Relaxed structures: Fm-3m LuN(100) on P42/mnm TiO2(100)

6 cells of LuN(100) on 5 of TiO2(100), with [01-3] along [012]; the film is strained by +2.5% and −0.8% in the plane and −0.1% along its normal. The learned potential PET-MAD placed the film on the substrate, for up to three pairs of terminations. DFT then relaxed up to 6 Å on each side of the interface, with the rest of the substrate held and the rest of the film rigid, and the same atoms of each slab alone.

The interface (60 Lu, 60 N, 80 O and 40 Ti atoms), relaxed in r2SCAN+rVV10:
240
Lattice="-5.9148 4.5875 0 -2.9574 -9.175 0 0 0 56" pbc="T T F"
O -2.959 -7.46 7.266
O -5.917 -2.873 7.266
O -2.959 -2.873 7.266
O -5.917 1.715 7.266
O -2.959 1.715 7.266
Ti -4.44 -6.964 8.241
Ti -7.397 -2.377 8.241
Ti -4.44 -2.376 8.241
Ti -1.482 -2.377 8.241
Ti -4.44 2.211 8.241
O -5.912 -5.762 9.023
O -2.955 -5.762 9.023
O -5.912 -1.175 9.023
O -2.955 -1.175 9.023
O -5.912 3.413 9.023
O -7.393 -3.583 9.609
O -4.435 -3.583 9.609
O -1.478 -3.583 9.609
O -4.435 1.005 9.609
O -1.478 1.005 9.609
Ti -5.925 -4.62 10.483
Ti -2.967 -4.62 10.483
Ti -5.925 -0.033 10.483
Ti -2.967 -0.033 10.483
Ti -5.925 4.555 10.483
O -7.394 -5.435 11.378
O -4.437 -5.435 11.378
O -7.394 -0.848 11.378
O -4.437 -0.848 11.378
O -1.479 -0.848 11.378
O -2.957 -7.725 11.892
O -5.914 -3.138 11.892
O -2.957 -3.138 11.892
O -5.914 1.45 11.892
O -2.957 1.45 11.892
Ti -4.436 -6.881 12.796
Ti -7.394 -2.294 12.796
Ti -4.436 -2.294 12.796
Ti -1.479 -2.294 12.796
Ti -4.436 2.294 12.796
O -5.915 -5.983 13.694
O -2.957 -5.983 13.694
O -5.915 -1.396 13.694
O -2.957 -1.396 13.694
O -5.915 3.192 13.694
O -7.393 -3.69 14.192
O -4.436 -3.689 14.192
O -1.479 -3.689 14.192
O -4.436 0.898 14.192
O -1.479 0.898 14.192
Ti -5.915 -4.588 15.09
Ti -2.957 -4.588 15.09
Ti -5.915 0 15.09
Ti -2.957 0 15.09
Ti 0 0 15.09
O -7.393 -5.485 15.988
O -4.436 -5.485 15.988
O -7.393 -0.898 15.988
O -4.436 -0.898 15.988
O -1.479 -0.898 15.988
O -2.957 -7.779 16.486
O -5.915 -3.192 16.486
O -2.957 -3.192 16.486
O -5.915 1.396 16.486
O -2.957 1.396 16.486
Ti -4.436 -6.881 17.384
Ti -7.394 -2.294 17.384
Ti -4.436 -2.294 17.384
Ti -1.479 -2.294 17.384
Ti -4.436 2.294 17.384
O -5.915 -5.983 18.282
O -2.957 -5.983 18.282
O -5.915 -1.396 18.282
O -2.957 -1.396 18.282
O -5.915 3.192 18.282
O -7.393 -3.69 18.78
O -4.436 -3.689 18.78
O -1.479 -3.689 18.78
O -4.436 0.898 18.78
O -1.479 0.898 18.78
Ti -5.915 -4.588 19.678
Ti -2.957 -4.588 19.678
Ti -5.915 0 19.678
Ti -2.957 0 19.678
Ti 0 0 19.678
O -7.396 -5.463 20.591
O -4.429 -5.46 20.562
O -7.386 -0.858 20.628
O -4.449 -0.866 20.621
O -1.486 -0.859 20.589
O -2.903 -7.743 21.098
O -2.988 -3.158 21.119
O -5.915 1.415 21.105
O -2.993 1.423 21.08
O -5.915 -3.17 21.16
Ti -4.435 -6.914 21.913
Ti -7.374 -2.268 21.981
Ti -4.427 -2.277 22.018
Ti -1.5 -2.323 22.003
Ti -4.462 2.275 21.95
O -5.897 -5.883 22.804
O -5.949 3.289 22.839
O -2.971 -5.891 22.9
O -2.932 -1.283 22.945
O -5.923 -1.283 22.991
O -1.486 1.05 23.297
O -1.471 -3.539 23.432
O -4.431 -3.506 23.497
O -4.451 1.105 23.523
O -7.394 -3.46 23.562
Ti -5.961 -4.718 24.183
Ti -3.026 -4.651 24.209
Ti -2.933 0.041 24.228
Ti -5.87 4.55 24.155
Ti -5.911 -0.05 24.329
O -7.424 -5.444 25.048
O -4.52 -5.257 25.251
O -4.337 -0.635 25.271
O -7.476 -0.38 25.367
O -1.391 -0.177 25.358
Lu -5.105 -5.523 27.535
Lu -3.708 -0.955 27.535
Lu -2.124 -4.007 27.605
Lu -0.742 0.576 27.586
N -2.934 -6.36 27.721
N -7.349 -4.688 27.725
N -4.398 -3.206 27.66
Lu -6.659 -2.478 27.68
N -1.444 -1.788 27.716
N -5.852 -0.112 27.745
N -2.934 1.39 27.661
Lu -5.128 2.147 27.66
N -3.683 -8.604 29.949
Lu -2.942 -6.287 29.949
Lu -4.389 -3.241 29.932
N -6.614 -2.462 29.943
Lu -1.46 -1.697 29.944
Lu -2.915 1.35 29.932
N -5.128 2.137 29.942
N -5.132 -5.52 29.95
Lu -7.353 -4.765 29.953
N -2.188 -4.015 29.952
N -3.662 -0.938 29.95
Lu -5.868 -0.175 29.959
Lu -3.654 -8.588 32.296
N -2.915 -6.294 32.296
Lu -5.133 -5.529 32.296
N -7.351 -4.765 32.296
Lu -2.175 -4 32.296
N -4.393 -3.236 32.296
Lu -6.612 -2.471 32.296
N -1.436 -1.706 32.296
Lu -3.654 -0.942 32.296
N -5.872 -0.177 32.296
N -2.915 1.352 32.296
Lu -5.133 2.117 32.296
N -3.654 -8.588 34.653
Lu -2.915 -6.294 34.653
N -5.133 -5.529 34.653
Lu -7.351 -4.765 34.653
N -2.175 -4 34.653
Lu -4.393 -3.236 34.653
N -6.612 -2.471 34.653
Lu -1.436 -1.706 34.653
N -3.654 -0.942 34.653
Lu -5.872 -0.177 34.653
Lu -2.915 1.352 34.653
N -5.133 2.117 34.653
Lu -3.654 -8.588 37.01
N -2.915 -6.294 37.01
Lu -5.133 -5.529 37.01
N -7.351 -4.765 37.01
Lu -2.175 -4 37.01
N -4.393 -3.236 37.01
Lu -6.612 -2.471 37.01
N -1.436 -1.706 37.01
Lu -3.654 -0.942 37.01
N -5.872 -0.177 37.01
N -2.915 1.352 37.01
Lu -5.133 2.117 37.01
N -3.654 -8.588 39.367
Lu -2.915 -6.294 39.367
N -5.133 -5.529 39.367
Lu -7.351 -4.765 39.367
N -2.175 -4 39.367
Lu -4.393 -3.236 39.367
N -6.612 -2.471 39.367
Lu -1.436 -1.706 39.367
N -3.654 -0.942 39.367
Lu -5.872 -0.177 39.367
Lu -2.915 1.352 39.367
N -5.133 2.117 39.367
Lu -3.654 -8.588 41.723
N -2.915 -6.294 41.723
Lu -5.133 -5.529 41.723
N -7.351 -4.765 41.723
Lu -2.175 -4 41.723
N -4.393 -3.236 41.723
Lu -6.612 -2.471 41.723
N -1.436 -1.706 41.723
Lu -3.654 -0.942 41.723
N -5.872 -0.177 41.723
N -2.915 1.352 41.723
Lu -5.133 2.117 41.723
N -3.654 -8.588 44.08
Lu -2.915 -6.294 44.08
N -5.133 -5.529 44.08
Lu -7.351 -4.765 44.08
N -2.175 -4 44.08
Lu -4.393 -3.236 44.08
N -6.612 -2.471 44.08
Lu -1.436 -1.706 44.08
N -3.654 -0.942 44.08
Lu -5.872 -0.177 44.08
Lu -2.915 1.352 44.08
N -5.133 2.117 44.08
Lu -3.653 -8.588 46.414
N -2.914 -6.293 46.434
Lu -5.132 -5.53 46.414
N -7.35 -4.763 46.434
Lu -2.174 -4.001 46.414
N -4.393 -3.234 46.434
Lu -6.61 -2.471 46.414
N -1.435 -1.705 46.434
Lu -3.653 -0.942 46.414
N -5.872 -0.176 46.434
N -2.914 1.353 46.434
Lu -5.132 2.116 46.414
N -3.652 -8.587 48.708
Lu -2.914 -6.295 48.706
N -5.13 -5.529 48.708
Lu -7.35 -4.766 48.706
N -2.173 -3.999 48.708
Lu -4.392 -3.236 48.706
N -6.609 -2.47 48.708
Lu -1.435 -1.707 48.706
N -3.652 -0.941 48.708
Lu -5.871 -0.178 48.706
Lu -2.914 1.351 48.706
N -5.13 2.117 48.708

The strained slab of Fm-3m LuN(100) alone (60 Lu and 60 N atoms), relaxed in r2SCAN+rVV10:
120
Lattice="-5.9148 4.5875 0 -2.9574 -9.175 0 0 0 34.56" pbc="T T F"
Lu -3.671 -8.582 6.761
N -2.931 -6.285 6.782
Lu -5.15 -5.523 6.761
N -7.367 -4.755 6.782
Lu -2.192 -3.994 6.761
N -4.409 -3.226 6.782
Lu -6.629 -2.465 6.761
N -1.452 -1.697 6.782
Lu -3.671 -0.936 6.761
N -5.888 -0.168 6.782
N -2.931 1.361 6.782
Lu -5.15 2.122 6.761
N -3.671 -8.58 9.032
Lu -2.932 -6.288 9.046
N -5.149 -5.521 9.032
Lu -7.368 -4.759 9.046
N -2.192 -3.992 9.032
Lu -4.411 -3.23 9.046
N -6.628 -2.463 9.032
Lu -1.454 -1.701 9.046
N -3.671 -0.934 9.032
Lu -5.89 -0.172 9.046
Lu -2.932 1.358 9.046
N -5.149 2.125 9.032
Lu -3.671 -8.581 11.389
N -2.932 -6.287 11.389
Lu -5.15 -5.522 11.389
N -7.368 -4.758 11.389
Lu -2.192 -3.993 11.389
N -4.411 -3.228 11.389
Lu -6.629 -2.464 11.389
N -1.453 -1.699 11.389
Lu -3.671 -0.935 11.389
N -5.889 -0.17 11.389
N -2.932 1.359 11.389
Lu -5.15 2.124 11.389
N -3.671 -8.581 13.746
Lu -2.932 -6.287 13.746
N -5.15 -5.522 13.746
Lu -7.368 -4.758 13.746
N -2.192 -3.993 13.746
Lu -4.411 -3.228 13.746
N -6.629 -2.464 13.746
Lu -1.453 -1.699 13.746
N -3.671 -0.935 13.746
Lu -5.889 -0.17 13.746
Lu -2.932 1.359 13.746
N -5.15 2.124 13.746
Lu -3.671 -8.581 16.102
N -2.932 -6.287 16.102
Lu -5.15 -5.522 16.102
N -7.368 -4.758 16.102
Lu -2.192 -3.993 16.102
N -4.411 -3.228 16.102
Lu -6.629 -2.464 16.102
N -1.453 -1.699 16.102
Lu -3.671 -0.935 16.102
N -5.889 -0.17 16.102
N -2.932 1.359 16.102
Lu -5.15 2.124 16.102
N -3.671 -8.581 18.459
Lu -2.932 -6.287 18.459
N -5.15 -5.522 18.459
Lu -7.368 -4.758 18.459
N -2.192 -3.993 18.459
Lu -4.411 -3.228 18.459
N -6.629 -2.464 18.459
Lu -1.453 -1.699 18.459
N -3.671 -0.935 18.459
Lu -5.889 -0.17 18.459
Lu -2.932 1.359 18.459
N -5.15 2.124 18.459
Lu -3.671 -8.581 20.816
N -2.932 -6.287 20.816
Lu -5.15 -5.522 20.816
N -7.368 -4.758 20.816
Lu -2.192 -3.993 20.816
N -4.411 -3.228 20.816
Lu -6.629 -2.464 20.816
N -1.453 -1.699 20.816
Lu -3.671 -0.935 20.816
N -5.889 -0.17 20.816
N -2.932 1.359 20.816
Lu -5.15 2.124 20.816
N -3.671 -8.581 23.173
Lu -2.932 -6.287 23.173
N -5.15 -5.522 23.173
Lu -7.368 -4.758 23.173
N -2.192 -3.993 23.173
Lu -4.411 -3.228 23.173
N -6.629 -2.464 23.173
Lu -1.453 -1.699 23.173
N -3.671 -0.935 23.173
Lu -5.889 -0.17 23.173
Lu -2.932 1.359 23.173
N -5.15 2.124 23.173
Lu -3.67 -8.581 25.506
N -2.931 -6.285 25.526
Lu -5.149 -5.523 25.506
N -7.367 -4.756 25.526
Lu -2.192 -3.994 25.506
N -4.41 -3.227 25.526
Lu -6.628 -2.464 25.506
N -1.453 -1.698 25.526
Lu -3.67 -0.935 25.506
N -5.889 -0.169 25.526
N -2.931 1.36 25.526
Lu -5.149 2.123 25.506
N -3.669 -8.58 27.801
Lu -2.931 -6.288 27.798
N -5.148 -5.522 27.801
Lu -7.367 -4.759 27.798
N -2.19 -3.993 27.801
Lu -4.41 -3.229 27.798
N -6.626 -2.463 27.801
Lu -1.452 -1.7 27.798
N -3.669 -0.934 27.801
Lu -5.888 -0.171 27.798
Lu -2.931 1.358 27.798
N -5.148 2.124 27.801
